Relaxed structures: P42/nmc HfO2(001) on P2/c ScNbO4(010)

2 cells of HfO2(001) on 1 of ScNbO4(010), with [1-10] along [100]; the film is strained by +1.1% and −4.6% in the plane and +1.3% along its normal. The learned potential PET-MAD placed the film on the substrate, for up to three pairs of terminations. DFT then relaxed up to 6 Å on each side of the interface, with the rest of the substrate held and the rest of the film rigid, and the same atoms of each slab alone.

The strained slab of P42/nmc HfO2(001) alone (14 Hf and 28 O atoms), relaxed in r2SCAN+rVV10:
42
Lattice="4.8177 0 0 0.1017 5.0879 0 0 0 32" pbc="T T F"
O 1.28 0.105 7.11
O 3.784 2.73 7.114
Hf 2.523 1.422 7.947
Hf 0.173 3.961 8.149
O 3.703 0.268 9
O 1.4 2.613 9.036
O 1.226 0.015 9.778
O 3.854 2.814 9.794
Hf 4.825 1.304 10.727
Hf 2.464 3.825 10.815
O 3.603 0.062 11.756
O 1.256 2.521 11.777
O 3.643 2.582 12.379
O 1.309 5.074 12.383
Hf 2.418 1.291 13.389
Hf 4.878 3.835 13.389
O 3.599 0.021 14.446
O 1.241 2.565 14.446
O 1.191 0.021 14.957
O 3.651 2.565 14.957
Hf 4.828 1.291 16.014
Hf 2.47 3.835 16.014
O 3.599 0.018 17.046
O 1.241 2.562 17.046
O 1.191 0.018 17.58
O 3.65 2.562 17.58
Hf 2.418 1.291 18.611
Hf 4.878 3.835 18.611
O 3.609 0.03 19.648
O 1.251 2.574 19.648
O 1.199 0.027 20.24
O 3.659 2.571 20.24
Hf 4.823 1.286 21.268
Hf 2.464 3.83 21.268
O 3.606 0.004 22.245
O 1.248 2.548 22.245
O 1.197 0.002 22.97
O 3.657 2.546 22.97
Hf 2.423 1.276 23.914
Hf 4.882 3.82 23.914
O 3.604 0.005 24.899
O 1.246 2.549 24.899
